Relaxed structures from a DFT study of Ti on Ru's site at the basal ⟨a⟩ edge dislocation in Ru (P63/mmc)

They can include metastable forms and reference structures, such as a clean host or a free molecule. Learned potentials proposed many of the starting structures, and made any amorphous part.

The defect in the dipole's cell (Ru743Ti), relaxed in PBEsol with the first 500 atoms held:
744
Lattice="41.8698 0 0 0.0729 25.5336 2.3305 0 0 9.3219" pbc="T T T"
Ru 9.901 5.577 0.554
Ru 4.471 1.298 0.74
Ru 15.733 1.311 0.733
Ru 7.262 1.406 0.698
Ru 10.095 1.443 0.69
Ru 12.938 1.419 0.696
Ru 4.173 5.471 0.749
Ru 16.022 5.474 0.738
Ru 7.103 5.578 0.681
Ru 13.245 5.621 0.669
Ru 24.102 0.865 0.804
Ru 21.319 1.009 0.784
Ru 1.676 1.15 0.764
Ru 18.534 1.159 0.763
Ru 29.698 4.915 0.788
Ru 26.981 4.971 0.786
Ru 24.264 5.072 0.781
Ru 37.849 5.077 0.781
Ru 21.541 5.201 0.775
Ru 40.57 5.202 0.775
Ru 1.43 5.335 0.768
Ru 18.815 5.339 0.767
Ru 8.628 3.496 1.405
Ru 11.547 3.532 1.365
Ru 0.19 3.17 1.537
Ru 20.036 3.173 1.536
Ru 2.963 3.311 1.514
Ru 17.249 3.324 1.504
Ru 5.788 3.47 1.456
Ru 14.428 3.473 1.461
Ru 31.063 7.032 1.546
Ru 25.691 7.139 1.548
Ru 28.376 7.061 1.546
Ru 33.751 7.065 1.547
Ru 36.436 7.144 1.549
Ru 25.809 11.398 1.529
Ru 23.187 11.537 1.545
Ru 23.345 15.846 1.531
Ru 25.554 2.906 1.566
Ru 22.799 3.031 1.552
Ru 23.013 7.254 1.551
Ru 39.115 7.257 1.551
Ru 20.35 7.39 1.56
Ru 41.782 7.389 1.557
Ru 2.553 7.53 1.575
Ru 17.712 7.539 1.58
Ru 5.15 7.698 1.622
Ru 15.136 7.723 1.636
Ru 20.576 11.691 1.563
Ru 41.578 11.687 1.561
Ru 2.316 11.837 1.58
Ru 17.971 11.848 1.583
Ru 4.92 11.984 1.602
Ru 15.368 11.998 1.605
Ru 7.533 12.089 1.621
Ru 10.146 12.115 1.636
Ru 12.755 12.094 1.623
Ru 20.738 16.004 1.55
Ru 2.19 16.139 1.56
Ru 18.112 16.15 1.561
Ru 4.835 16.262 1.568
Ru 7.493 16.35 1.574
Ru 15.468 16.273 1.569
Ru 10.153 16.38 1.577
Ru 12.812 16.356 1.575
Ru 7.663 7.888 1.708
Ru 12.62 7.874 1.74
Ru 10.159 7.818 1.769
Ru 11.422 5.6 2.842
Ru 8.68 5.588 2.918
Ru 8.665 1.425 3.028
Ru 11.523 1.447 3.008
Ru 14.332 1.374 3.049
Ru 5.598 5.536 3.048
Ru 22.711 0.936 3.125
Ru 19.927 1.083 3.104
Ru 3.072 1.224 3.084
Ru 17.135 1.235 3.081
Ru 5.876 1.366 3.051
Ru 28.34 4.937 3.118
Ru 31.057 4.91 3.119
Ru 25.622 5.018 3.114
Ru 36.492 5.023 3.114
Ru 22.904 5.135 3.109
Ru 39.209 5.138 3.109
Ru 0.062 5.268 3.103
Ru 20.179 5.269 3.102
Ru 2.804 5.402 3.094
Ru 17.424 5.408 3.087
Ru 14.637 5.551 3.055
Ru 28.409 9.181 3.082
Ru 31.069 9.156 3.08
Ru 33.728 9.185 3.083
Ru 25.753 9.265 3.088
Ru 36.386 9.271 3.089
Ru 23.11 9.389 3.096
Ru 39.031 9.393 3.096
Ru 20.483 9.535 3.108
Ru 41.662 9.532 3.106
Ru 2.405 9.682 3.123
Ru 17.877 9.694 3.126
Ru 23.251 13.691 3.074
Ru 20.646 13.848 3.094
Ru 2.259 13.991 3.11
Ru 18.035 14.002 3.112
Ru 4.883 14.128 3.126
Ru 15.413 14.139 3.127
Ru 7.516 14.218 3.138
Ru 12.781 14.225 3.141
Ru 10.149 14.255 3.145
Ru 23.505 17.998 3.076
Ru 20.871 18.149 3.099
Ru 18.208 18.285 3.106
Ru 4.784 18.389 3.108
Ru 15.529 18.399 3.109
Ru 7.47 18.469 3.11
Ru 10.157 18.503 3.111
Ru 12.845 18.476 3.11
Ru 21.185 22.365 3.122
Ru 18.419 22.509 3.104
Ru 4.67 22.621 3.091
Ru 15.664 22.633 3.09
Ru 7.418 22.709 3.08
Ru 10.166 22.745 3.076
Ru 12.916 22.717 3.08
Ru 4.992 9.849 3.151
Ru 15.295 9.866 3.158
Ru 7.577 9.971 3.202
Ru 10.145 9.992 3.228
Ru 12.716 9.982 3.209
Ru 10.095 3.496 3.707
Ru 12.965 3.523 3.729
Ru 4.374 3.387 3.818
Ru 15.847 3.402 3.819
Ru 7.219 3.535 3.766
Ru 6.004 24.78 3.836
Ru 14.339 24.794 3.835
Ru 8.776 24.852 3.818
Ru 11.563 24.857 3.816
Ru 26.929 2.857 3.902
Ru 24.178 2.965 3.89
Ru 21.42 3.101 3.875
Ru 40.679 3.101 3.876
Ru 1.574 3.241 3.858
Ru 18.645 3.248 3.851
Ru 29.719 7.038 3.877
Ru 32.407 7.041 3.877
Ru 27.032 7.095 3.877
Ru 35.094 7.098 3.878
Ru 24.351 7.192 3.88
Ru 37.776 7.198 3.88
Ru 21.679 7.32 3.885
Ru 40.451 7.322 3.884
Ru 1.236 7.458 3.894
Ru 19.028 7.463 3.896
Ru 3.858 7.61 3.922
Ru 16.419 7.627 3.931
Ru 27.124 11.348 3.852
Ru 24.496 11.463 3.868
Ru 21.881 11.614 3.884
Ru 1.012 11.762 3.901
Ru 19.273 11.769 3.903
Ru 3.618 11.914 3.922
Ru 16.671 11.926 3.925
Ru 6.225 12.043 3.942
Ru 14.065 12.057 3.946
Ru 22.046 15.927 3.871
Ru 19.427 16.079 3.886
Ru 3.511 16.205 3.895
Ru 16.792 16.215 3.895
Ru 6.163 16.311 3.901
Ru 14.141 16.321 3.902
Ru 8.823 16.374 3.906
Ru 11.482 16.376 3.906
Ru 22.414 20.2 3.89
Ru 19.677 20.339 3.882
Ru 3.369 20.455 3.876
Ru 16.955 20.466 3.876
Ru 6.086 20.557 3.871
Ru 8.803 20.618 3.868
Ru 11.521 20.618 3.868
Ru 14.239 20.567 3.871
Ru 22.684 24.381 3.895
Ru 19.899 24.53 3.872
Ru 3.228 24.663 3.855
Ru 17.116 24.674 3.852
Ru 6.408 7.809 3.983
Ru 13.884 7.835 4.021
Ru 8.841 12.116 3.961
Ru 11.449 12.112 3.962
Ru 8.9 7.882 4.086
Ru 11.399 7.853 4.086
Ru 10.269 5.571 5.209
Ru 13.051 5.58 5.301
Ru 21.319 1.009 5.445
Ru 1.677 1.151 5.426
Ru 18.533 1.158 5.423
Ru 4.471 1.296 5.399
Ru 15.732 1.314 5.398
Ru 7.263 1.408 5.362
Ru 10.099 1.441 5.35
Ru 12.938 1.415 5.354
Ru 29.699 4.918 5.45
Ru 26.981 4.971 5.446
Ru 24.264 5.072 5.442
Ru 37.85 5.078 5.442
Ru 21.542 5.2 5.436
Ru 40.57 5.203 5.437
Ru 1.424 5.335 5.429
Ru 18.805 5.34 5.428
Ru 4.2 5.466 5.408
Ru 16.055 5.485 5.403
Ru 6.974 5.611 5.356
Ru 27.08 9.217 5.416
Ru 29.738 9.161 5.411
Ru 32.398 9.161 5.412
Ru 35.058 9.222 5.416
Ru 24.429 9.324 5.422
Ru 37.711 9.328 5.423
Ru 21.794 9.461 5.431
Ru 40.349 9.462 5.431
Ru 1.101 9.605 5.444
Ru 19.177 9.613 5.447
Ru 24.552 13.614 5.393
Ru 21.949 13.77 5.415
Ru 0.951 13.918 5.433
Ru 19.341 13.926 5.434
Ru 3.57 14.062 5.449
Ru 22.193 18.076 5.422
Ru 19.542 18.219 5.433
Ru 3.444 18.335 5.437
Ru 16.87 18.346 5.438
Ru 6.126 18.435 5.439
Ru 14.188 18.442 5.44
Ru 8.813 18.493 5.441
Ru 11.502 18.498 5.441
Ru 19.799 22.439 5.442
Ru 3.295 22.563 5.428
Ru 17.041 22.574 5.428
Ru 6.044 22.671 5.416
Ru 8.793 22.734 5.408
Ru 11.54 22.739 5.406
Ru 14.29 22.681 5.415
Ru 24.102 0.865 5.465
Ru 3.703 9.761 5.466
Ru 16.585 9.782 5.469
Ru 6.28 9.925 5.505
Ru 14.003 9.938 5.516
Ru 16.725 14.076 5.45
Ru 6.198 14.183 5.463
Ru 8.833 14.246 5.474
Ru 14.098 14.19 5.466
Ru 11.465 14.251 5.474
Ru 22.573 22.291 5.466
Ru 8.864 9.995 5.552
Ru 11.425 9.997 5.553
Ru 8.654 3.524 6.037
Ru 5.778 3.46 6.131
Ru 11.563 3.492 6.06
Ru 14.411 3.491 6.104
Ru 10.173 24.868 6.145
Ru 25.555 2.905 6.227
Ru 22.8 3.03 6.213
Ru 0.189 3.17 6.199
Ru 20.034 3.174 6.195
Ru 2.968 3.313 6.171
Ru 17.253 3.323 6.17
Ru 31.063 7.032 6.207
Ru 25.691 7.139 6.209
Ru 28.375 7.061 6.207
Ru 33.75 7.065 6.208
Ru 36.436 7.144 6.209
Ru 23.013 7.254 6.212
Ru 39.115 7.258 6.212
Ru 20.35 7.39 6.219
Ru 41.782 7.389 6.219
Ru 2.556 7.528 6.234
Ru 17.717 7.541 6.242
Ru 25.809 11.4 6.19
Ru 23.187 11.538 6.206
Ru 20.576 11.691 6.224
Ru 41.578 11.687 6.222
Ru 2.316 11.837 6.241
Ru 17.971 11.849 6.244
Ru 23.345 15.846 6.192
Ru 20.739 16.005 6.21
Ru 2.19 16.139 6.221
Ru 18.112 16.15 6.222
Ru 4.835 16.262 6.229
Ru 7.493 16.349 6.235
Ru 15.468 16.273 6.23
Ru 10.152 16.38 6.238
Ru 12.812 16.356 6.235
Ru 21.04 20.27 6.215
Ru 18.316 20.404 6.209
Ru 4.727 20.509 6.204
Ru 15.597 20.52 6.204
Ru 7.445 20.594 6.2
Ru 10.162 20.626 6.198
Ru 12.879 20.6 6.2
Ru 24.083 24.305 6.236
Ru 21.291 24.456 6.213
Ru 1.84 24.595 6.194
Ru 18.507 24.604 6.193
Ru 4.617 24.726 6.174
Ru 15.727 24.736 6.174
Ru 7.388 24.823 6.159
Ru 12.949 24.831 6.153
Ru 5.148 7.696 6.282
Ru 15.139 7.734 6.302
Ru 4.92 11.984 6.263
Ru 15.369 11.998 6.266
Ru 7.533 12.088 6.28
Ru 10.145 12.115 6.297
Ru 12.755 12.094 6.286
Ru 10.139 7.82 6.431
Ru 7.669 7.877 6.381
Ru 12.633 7.89 6.387
Ru 8.727 5.606 7.514
Ru 11.46 5.591 7.553
Ru 3.073 1.223 7.745
Ru 17.135 1.237 7.741
Ru 5.872 1.363 7.715
Ru 8.673 1.441 7.674
Ru 11.529 1.432 7.689
Ru 14.325 1.382 7.705
Ru 5.578 5.539 7.727
Ru 14.614 5.551 7.693
Ru 28.409 9.181 7.743
Ru 31.068 9.156 7.74
Ru 33.728 9.184 7.744
Ru 25.753 9.266 7.749
Ru 23.251 13.691 7.735
Ru 23.509 18.001 7.739
Ru 7.418 22.709 7.742
Ru 10.167 22.744 7.737
Ru 12.915 22.716 7.74
Ru 22.712 0.935 7.785
Ru 19.926 1.083 7.765
Ru 28.34 4.937 7.779
Ru 31.057 4.91 7.78
Ru 25.622 5.018 7.775
Ru 36.492 5.023 7.775
Ru 22.904 5.135 7.77
Ru 39.209 5.138 7.77
Ru 0.06 5.268 7.764
Ru 20.178 5.269 7.763
Ru 2.807 5.401 7.752
Ru 17.427 5.41 7.752
Ru 36.386 9.271 7.75
Ru 23.109 9.389 7.757
Ru 39.031 9.393 7.757
Ru 20.483 9.535 7.768
Ru 41.662 9.532 7.768
Ru 2.405 9.682 7.783
Ru 17.878 9.694 7.788
Ru 4.992 9.846 7.812
Ru 15.296 9.871 7.82
Ru 20.646 13.849 7.755
Ru 2.259 13.991 7.771
Ru 18.035 14.002 7.772
Ru 4.883 14.127 7.786
Ru 15.413 14.14 7.789
Ru 7.516 14.219 7.8
Ru 12.781 14.225 7.801
Ru 10.149 14.255 7.806
Ru 20.871 18.149 7.758
Ru 18.207 18.285 7.767
Ru 4.785 18.389 7.769
Ru 15.53 18.399 7.77
Ru 7.469 18.47 7.771
Ru 10.158 18.503 7.772
Ru 12.845 18.476 7.771
Ru 21.182 22.366 7.782
Ru 18.419 22.508 7.765
Ru 4.671 22.622 7.751
Ru 15.664 22.633 7.752
Ru 7.572 9.978 7.861
Ru 10.147 9.992 7.889
Ru 12.711 9.979 7.872
Ru 7.233 3.523 8.403
Ru 10.09 3.501 8.373
Ru 12.978 3.547 8.415
Ru 21.419 3.101 8.536
Ru 40.678 3.101 8.538
Ru 1.576 3.241 8.517
Ru 18.647 3.249 8.515
Ru 4.365 3.387 8.488
Ru 15.836 3.402 8.469
Ru 29.719 7.039 8.538
Ru 32.407 7.04 8.538
Ru 27.032 7.094 8.539
Ru 35.094 7.1 8.539
Ru 24.351 7.193 8.541
Ru 37.776 7.197 8.541
Ru 21.679 7.32 8.545
Ru 40.451 7.322 8.545
Ru 27.124 11.346 8.514
Ru 24.496 11.464 8.529
Ru 21.881 11.613 8.545
Ru 22.045 15.927 8.533
Ru 19.428 16.078 8.547
Ru 19.678 20.338 8.543
Ru 3.37 20.455 8.537
Ru 16.956 20.466 8.537
Ru 6.086 20.557 8.532
Ru 8.803 20.615 8.529
Ru 11.521 20.622 8.529
Ru 14.238 20.566 8.532
Ru 19.899 24.531 8.533
Ru 3.229 24.663 8.515
Ru 17.116 24.675 8.513
Ru 6.003 24.781 8.498
Ru 8.778 24.85 8.479
Ru 14.338 24.793 8.495
Ru 11.565 24.858 8.479
Ru 26.929 2.857 8.563
Ru 24.178 2.964 8.551
Ru 1.237 7.458 8.554
Ru 19.03 7.463 8.559
Ru 3.858 7.607 8.583
Ru 16.42 7.631 8.595
Ru 1.012 11.762 8.562
Ru 19.273 11.769 8.564
Ru 3.618 11.912 8.583
Ru 16.671 11.928 8.587
Ru 6.224 12.047 8.604
Ru 8.841 12.112 8.62
Ru 11.449 12.118 8.625
Ru 14.064 12.053 8.607
Ru 3.511 16.204 8.556
Ru 16.792 16.216 8.557
Ru 6.163 16.312 8.562
Ru 14.141 16.32 8.564
Ru 8.823 16.373 8.567
Ru 11.483 16.377 8.567
Ru 22.405 20.2 8.551
Ru 22.684 24.38 8.554
Ru 6.411 7.811 8.66
Ru 13.888 7.837 8.66
Ru 8.905 7.877 8.739
Ru 11.405 7.865 8.753
Ru 27.08 9.218 10.076
Ru 29.738 9.159 10.072
Ru 32.398 9.162 10.073
Ru 35.058 9.221 10.077
Ru 24.429 9.323 10.083
Ru 37.71 9.328 10.084
Ru 21.794 9.461 10.093
Ru 40.349 9.461 10.092
Ru 1.102 9.605 10.105
Ru 19.177 9.613 10.107
Ru 3.701 9.763 10.126
Ru 16.581 9.779 10.133
Ru 24.551 13.611 10.053
Ru 21.949 13.771 10.076
Ru 0.951 13.918 10.094
Ru 19.341 13.926 10.095
Ru 3.57 14.063 10.11
Ru 16.725 14.075 10.112
Ru 6.198 14.181 10.124
Ru 8.833 14.248 10.134
Ru 11.465 14.249 10.136
Ru 14.098 14.192 10.126
Ru 22.192 18.076 10.081
Ru 19.542 18.219 10.095
Ru 3.444 18.335 10.098
Ru 16.87 18.346 10.099
Ru 6.126 18.434 10.101
Ru 14.188 18.444 10.101
Ru 8.813 18.495 10.102
Ru 11.502 18.497 10.102
Ru 22.571 22.291 10.124
Ru 19.8 22.439 10.104
Ru 3.295 22.563 10.089
Ru 17.041 22.575 10.089
Ru 6.044 22.671 10.077
Ru 8.793 22.735 10.068
Ru 11.541 22.739 10.069
Ru 14.289 22.68 10.076
Ru 6.283 9.923 10.167
Ru 14.004 9.938 10.177
Ru 8.863 10.001 10.21
Ru 11.424 9.991 10.218
Ru 4.617 24.724 10.837
Ru 15.725 24.739 10.833
Ru 7.392 24.823 10.816
Ru 12.953 24.833 10.817
Ru 10.167 24.869 10.807
Ru 21.041 20.27 10.877
Ru 18.316 20.404 10.87
Ru 4.728 20.509 10.865
Ru 15.597 20.52 10.865
Ru 7.445 20.593 10.861
Ru 10.162 20.626 10.859
Ru 12.88 20.6 10.861
Ru 24.082 24.303 10.898
Ru 21.292 24.456 10.874
Ru 1.84 24.595 10.855
Ru 18.506 24.604 10.854
Ru 29.643 0.688 0.841
Ru 32.434 0.681 0.843
Ru 35.208 0.743 0.823
Ru 26.873 0.752 0.823
Ru 37.986 0.866 0.804
Ru 40.764 1.007 0.785
Ru 32.417 4.92 0.79
Ru 35.132 4.976 0.786
Ru 31.087 15.548 1.425
Ru 28.518 15.56 1.448
Ru 33.659 15.557 1.446
Ru 28.441 11.314 1.516
Ru 31.074 11.283 1.51
Ru 33.706 11.314 1.516
Ru 36.339 11.401 1.529
Ru 38.964 11.537 1.544
Ru 25.931 15.673 1.5
Ru 36.243 15.667 1.497
Ru 38.825 15.842 1.532
Ru 41.433 15.998 1.55
Ru 28.3 2.825 1.578
Ru 31.049 2.794 1.582
Ru 33.799 2.816 1.578
Ru 36.545 2.908 1.568
Ru 39.298 3.03 1.554
Ru 28.608 17.65 2.929
Ru 31.112 17.732 2.879
Ru 33.593 17.677 2.9
Ru 28.469 13.444 3.033
Ru 31.082 13.423 3.019
Ru 33.691 13.447 3.033
Ru 26.095 17.816 3.023
Ru 36.102 17.808 3.027
Ru 25.488 0.805 3.143
Ru 36.595 0.796 3.145
Ru 39.374 0.933 3.126
Ru 0.285 1.077 3.106
Ru 33.774 4.942 3.117
Ru 25.855 13.542 3.052
Ru 36.305 13.542 3.052
Ru 38.911 13.687 3.073
Ru 41.517 13.842 3.093
Ru 38.678 17.997 3.076
Ru 41.316 18.142 3.098
Ru 2.106 18.275 3.106
Ru 23.961 22.217 3.147
Ru 38.24 22.217 3.149
Ru 41.026 22.36 3.122
Ru 1.915 22.498 3.105
Ru 28.263 0.71 3.165
Ru 31.041 0.67 3.175
Ru 33.823 0.705 3.163
Ru 26.781 22.058 3.206
Ru 35.419 22.055 3.203
Ru 29.624 22.047 3.263
Ru 32.506 22.037 3.283
Ru 29.758 11.288 3.843
Ru 32.389 11.29 3.842
Ru 29.805 15.54 3.762
Ru 32.367 15.549 3.759
Ru 27.225 15.605 3.804
Ru 34.951 15.608 3.8
Ru 24.642 15.761 3.849
Ru 37.533 15.754 3.846
Ru 29.677 2.8 3.911
Ru 32.424 2.801 3.911
Ru 35.173 2.86 3.903
Ru 37.92 2.966 3.891
Ru 35.023 11.352 3.852
Ru 37.653 11.464 3.868
Ru 40.272 11.611 3.883
Ru 40.127 15.922 3.872
Ru 0.876 16.07 3.886
Ru 25.162 20.056 3.913
Ru 37.043 20.05 3.919
Ru 39.79 20.195 3.887
Ru 0.647 20.33 3.882
Ru 25.477 24.23 3.921
Ru 36.738 24.233 3.928
Ru 39.536 24.378 3.895
Ru 0.447 24.523 3.874
Ti 34.042 19.945 4.047
Ru 28.088 19.956 3.995
Ru 28.262 24.13 3.964
Ru 31.089 24.109 3.975
Ru 33.938 24.103 3.967
Ru 30.892 19.958 4.121
Ru 29.848 17.668 5.227
Ru 32.358 17.684 5.217
Ru 32.384 13.424 5.35
Ru 27.354 17.711 5.308
Ru 34.849 17.685 5.329
Ru 40.764 1.006 5.445
Ru 32.416 4.918 5.45
Ru 35.133 4.975 5.447
Ru 29.776 13.424 5.354
Ru 27.159 13.483 5.372
Ru 35.001 13.485 5.371
Ru 37.609 13.612 5.392
Ru 40.213 13.766 5.415
Ru 24.809 17.914 5.388
Ru 37.378 17.915 5.388
Ru 39.991 18.071 5.423
Ru 0.771 18.21 5.433
Ru 0.536 22.431 5.443
Ru 26.874 0.75 5.482
Ru 29.647 0.686 5.501
Ru 32.436 0.683 5.503
Ru 35.209 0.746 5.486
Ru 37.985 0.863 5.465
Ru 25.364 22.139 5.498
Ru 36.825 22.126 5.502
Ru 39.636 22.286 5.465
Ru 28.227 22.013 5.582
Ru 31.096 22.04 5.61
Ru 33.964 21.999 5.575
Ru 31.087 15.546 6.085
Ru 28.513 15.555 6.111
Ru 33.65 15.552 6.104
Ru 28.3 2.825 6.237
Ru 31.051 2.793 6.242
Ru 33.798 2.824 6.239
Ru 36.546 2.907 6.228
Ru 39.298 3.031 6.214
Ru 28.441 11.314 6.177
Ru 31.074 11.281 6.171
Ru 33.705 11.316 6.177
Ru 36.339 11.399 6.19
Ru 38.964 11.538 6.206
Ru 25.932 15.677 6.161
Ru 36.243 15.664 6.158
Ru 38.826 15.843 6.193
Ru 41.433 15.998 6.21
Ru 23.79 20.129 6.23
Ru 38.404 20.126 6.23
Ru 41.157 20.263 6.216
Ru 2.009 20.394 6.209
Ru 38.135 24.297 6.238
Ru 40.927 24.451 6.215
Ru 26.57 19.989 6.264
Ru 35.645 19.966 6.279
Ru 29.679 24.094 6.308
Ru 32.527 24.112 6.295
Ru 26.876 24.167 6.27
Ru 35.34 24.167 6.272
Ru 29.719 19.933 6.481
Ru 32.401 19.931 6.464
Ru 31.091 17.733 7.53
Ru 33.584 17.645 7.589
Ru 28.614 17.656 7.587
Ru 28.468 13.444 7.695
Ru 31.079 13.422 7.679
Ru 33.689 13.443 7.693
Ru 25.855 13.542 7.713
Ru 36.306 13.539 7.712
Ru 38.911 13.687 7.734
Ru 26.095 17.82 7.685
Ru 36.096 17.8 7.683
Ru 38.679 17.995 7.739
Ru 28.259 0.712 7.822
Ru 31.042 0.673 7.835
Ru 33.823 0.707 7.826
Ru 25.488 0.804 7.806
Ru 36.596 0.804 7.804
Ru 39.374 0.934 7.786
Ru 0.285 1.078 7.767
Ru 33.775 4.94 7.779
Ru 41.517 13.842 7.754
Ru 41.314 18.142 7.76
Ru 2.107 18.275 7.767
Ru 23.963 22.215 7.812
Ru 38.242 22.213 7.81
Ru 41.023 22.359 7.783
Ru 1.917 22.499 7.766
Ru 29.639 22.021 7.946
Ru 32.545 22.048 7.929
Ru 35.396 22.038 7.87
Ru 26.777 22.067 7.856
Ru 29.804 15.541 8.421
Ru 32.364 15.542 8.421
Ru 29.758 11.288 8.503
Ru 32.389 11.289 8.504
Ru 35.023 11.351 8.514
Ru 37.653 11.465 8.528
Ru 40.272 11.611 8.544
Ru 27.221 15.601 8.466
Ru 34.947 15.595 8.46
Ru 24.643 15.763 8.509
Ru 37.533 15.755 8.508
Ru 40.127 15.922 8.532
Ru 0.876 16.07 8.547
Ru 0.649 20.33 8.543
Ru 0.448 24.523 8.535
Ru 29.675 2.801 8.571
Ru 32.425 2.8 8.573
Ru 35.172 2.859 8.565
Ru 37.921 2.967 8.552
Ru 27.978 19.926 8.644
Ru 25.185 20.062 8.577
Ru 37.029 20.053 8.577
Ru 39.788 20.194 8.55
Ru 28.266 24.128 8.622
Ru 31.098 24.102 8.631
Ru 33.943 24.12 8.628
Ru 25.477 24.231 8.584
Ru 36.733 24.221 8.583
Ru 39.534 24.376 8.557
Ru 34.007 19.952 8.687
Ru 31.196 19.979 8.779
Ru 29.839 17.661 9.887
Ru 32.35 17.684 9.895
Ru 29.776 13.42 10.014
Ru 32.384 13.427 10.014
Ru 27.159 13.486 10.034
Ru 35 13.485 10.034
Ru 27.35 17.709 9.979
Ru 34.839 17.697 9.951
Ru 24.808 17.912 10.049
Ru 37.609 13.612 10.053
Ru 40.213 13.766 10.075
Ru 37.381 17.909 10.051
Ru 39.989 18.071 10.084
Ru 0.772 18.21 10.094
Ru 39.633 22.287 10.126
Ru 0.537 22.431 10.103
Ru 28.218 22.002 10.225
Ru 25.371 22.139 10.166
Ru 36.833 22.136 10.165
Ru 33.959 22.002 10.265
Ru 31.085 22.057 10.276
Ru 26.59 19.992 10.941
Ru 35.626 19.961 10.902
Ru 23.787 20.128 10.888
Ru 38.397 20.127 10.887
Ru 41.158 20.263 10.877
Ru 2.008 20.394 10.87
Ru 26.88 24.165 10.933
Ru 35.328 24.164 10.93
Ru 38.137 24.303 10.898
Ru 40.926 24.451 10.876
Ru 29.666 24.116 10.958
Ru 32.536 24.106 10.962
Ru 32.381 19.938 11.121
Ru 29.68 19.952 11.083
